Relaxed structures: CuZn(110) on BaO-ended BaTiO3(001) (cubic perovskite structure)

The metal film is strained to fit the substrate, and the learned potential PET-MAD placed it. DFT then relaxed the substrate's upper half and the film's two nearest planes, with the rest of the film rigid.

The substrate's slab alone (9 Ba, 27 O and 9 Ti atoms), relaxed in r2SCAN+rVV10:
45
Lattice="3.9824 3.9824 0 -7.9648 3.9824 0 0 0 30.557" pbc="T T F"
O -0.102 1.927 5.5
O -6.037 3.88 5.5
O -2.054 3.88 5.5
O 1.928 3.88 5.5
O -4.084 5.91 5.5
O -0.102 5.91 5.5
Ti -1.915 2.065 5.63
Ti -5.898 6.048 5.63
Ti -1.915 6.048 5.63
Ba 0.009 0.009 7.445
Ba -3.973 3.991 7.445
Ba 0.009 3.991 7.445
O -2.004 1.978 7.501
O 1.979 1.978 7.501
O -2.004 5.961 7.501
O -3.982 1.991 9.521
Ti -1.991 1.991 9.521
O 0 1.991 9.521
Ti 1.991 1.991 9.521
O -5.974 3.982 9.521
O -1.991 3.982 9.521
O 1.991 3.982 9.521
O -3.982 5.974 9.521
Ti -1.991 5.974 9.521
O -1.988 1.993 11.48
Ba -3.988 3.982 11.466
Ba -0.005 3.981 11.465
Ba 3.977 3.982 11.466
O -5.969 5.974 11.478
O -1.987 5.975 11.479
O -3.964 1.995 13.522
Ti -2.026 1.986 13.544
O 0.019 1.994 13.52
Ti 1.959 1.98 13.545
O -5.964 3.988 13.521
O -1.981 3.99 13.522
O 2 3.987 13.521
O -3.96 5.977 13.521
Ti -2.026 5.966 13.546
O -1.981 1.994 15.435
Ba -4.002 3.983 15.405
Ba -0.014 3.979 15.397
Ba 3.966 3.977 15.399
O -5.958 5.976 15.428
O -1.98 5.977 15.437

The strained film alone (16 Cu and 16 Zn atoms), relaxed in r2SCAN+rVV10:
32
Lattice="3.9824 3.9824 0 -7.9648 3.9824 0 0 0 30.557" pbc="T T F"
Zn 1.956 1.979 18.675
Zn -3.018 2.978 18.7
Zn 3.95 3.975 18.709
Zn -1.028 4.972 18.7
Cu -0.53 2.488 18.87
Cu -5.505 3.479 18.871
Cu 1.456 4.473 18.87
Cu -3.518 5.465 18.871
Cu 0.96 1.006 20.844
Cu 2.936 2.983 20.845
Zn -1.529 1.49 20.903
Zn 0.454 3.488 20.907
Cu -2.036 3.987 20.857
Zn -4.518 4.479 20.909
Cu -0.044 5.979 20.856
Zn -2.532 6.474 20.904
Cu -0.421 2.372 22.952
Zn -2.91 2.869 22.952
Cu -5.399 3.367 22.952
Cu 1.57 4.363 22.952
Zn -0.918 4.861 22.952
Cu -3.408 5.358 22.952
Zn -5.897 5.856 22.952
Zn -3.905 7.847 22.952
Zn -1.416 1.376 25.007
Zn 0.575 3.367 25.007
Cu -1.914 3.865 25.007
Zn -4.403 4.363 25.007
Cu -6.892 4.861 25.007
Cu 0.077 5.856 25.007
Zn -2.412 6.354 25.007
Cu -4.901 6.852 25.007

The substrate's slab alone (9 Ba, 27 O and 9 Ti atoms), relaxed in r2SCAN+rVV10:
45
Lattice="3.9824 3.9824 0 -7.9648 3.9824 0 0 0 30.557" pbc="T T F"
O -0.102 1.927 5.5
O -6.037 3.88 5.5
O -2.054 3.88 5.5
O 1.928 3.88 5.5
O -4.084 5.91 5.5
O -0.102 5.91 5.5
Ti -1.915 2.065 5.63
Ti -5.898 6.048 5.63
Ti -1.915 6.048 5.63
Ba 0.009 0.009 7.445
Ba -3.973 3.991 7.445
Ba 0.009 3.991 7.445
O -2.004 1.978 7.501
O 1.979 1.978 7.501
O -2.004 5.961 7.501
O -3.982 1.991 9.521
Ti -1.991 1.991 9.521
O 0 1.991 9.521
Ti 1.991 1.991 9.521
O -5.974 3.982 9.521
O -1.991 3.982 9.521
O 1.991 3.982 9.521
O -3.982 5.974 9.521
Ti -1.991 5.974 9.521
O -1.996 1.994 11.474
O 1.986 1.994 11.474
Ba -3.979 3.977 11.461
Ba 0.004 3.977 11.461
O -1.996 5.977 11.474
Ba -3.979 7.959 11.461
Ti -1.963 1.958 13.539
O -0.019 1.999 13.516
O -5.983 4 13.516
O -2.001 4 13.516
O 1.982 4 13.516
Ti -5.945 5.941 13.539
Ti -1.963 5.941 13.539
O -4.001 5.981 13.516
O -0.019 5.981 13.516
O -2.002 2.001 15.428
O 1.98 2.001 15.428
Ba -3.971 3.967 15.395
Ba 0.012 3.967 15.395
O -2.002 5.983 15.428
Ba -3.971 7.949 15.395

The strained film alone (16 Cu and 16 Zn atoms), relaxed in r2SCAN+rVV10:
32
Lattice="3.9824 3.9824 0 -7.9648 3.9824 0 0 0 30.557" pbc="T T F"
Zn -2.896 2.83 17.621
Zn -0.905 4.822 17.621
Zn -5.883 5.817 17.621
Zn -3.891 7.808 17.621
Cu -0.407 2.332 17.786
Cu -5.385 3.328 17.786
Cu 1.584 4.324 17.786
Cu -3.394 5.319 17.786
Zn -1.405 1.339 19.821
Zn 0.586 3.33 19.821
Cu -1.903 3.828 19.778
Zn -4.392 4.326 19.821
Cu -6.881 4.824 19.778
Cu 0.089 5.82 19.778
Zn -2.4 6.317 19.821
Cu -4.889 6.815 19.778
Cu -0.408 2.334 21.873
Zn -2.897 2.832 21.873
Cu -5.386 3.33 21.873
Cu 1.584 4.325 21.873
Zn -0.905 4.823 21.873
Cu -3.394 5.321 21.873
Zn -5.883 5.819 21.873
Zn -3.892 7.81 21.873
Zn -1.403 1.339 23.928
Zn 0.588 3.33 23.928
Cu -1.901 3.828 23.928
Zn -4.39 4.325 23.928
Cu -6.879 4.823 23.928
Cu 0.09 5.819 23.928
Zn -2.399 6.317 23.928
Cu -4.888 6.814 23.928
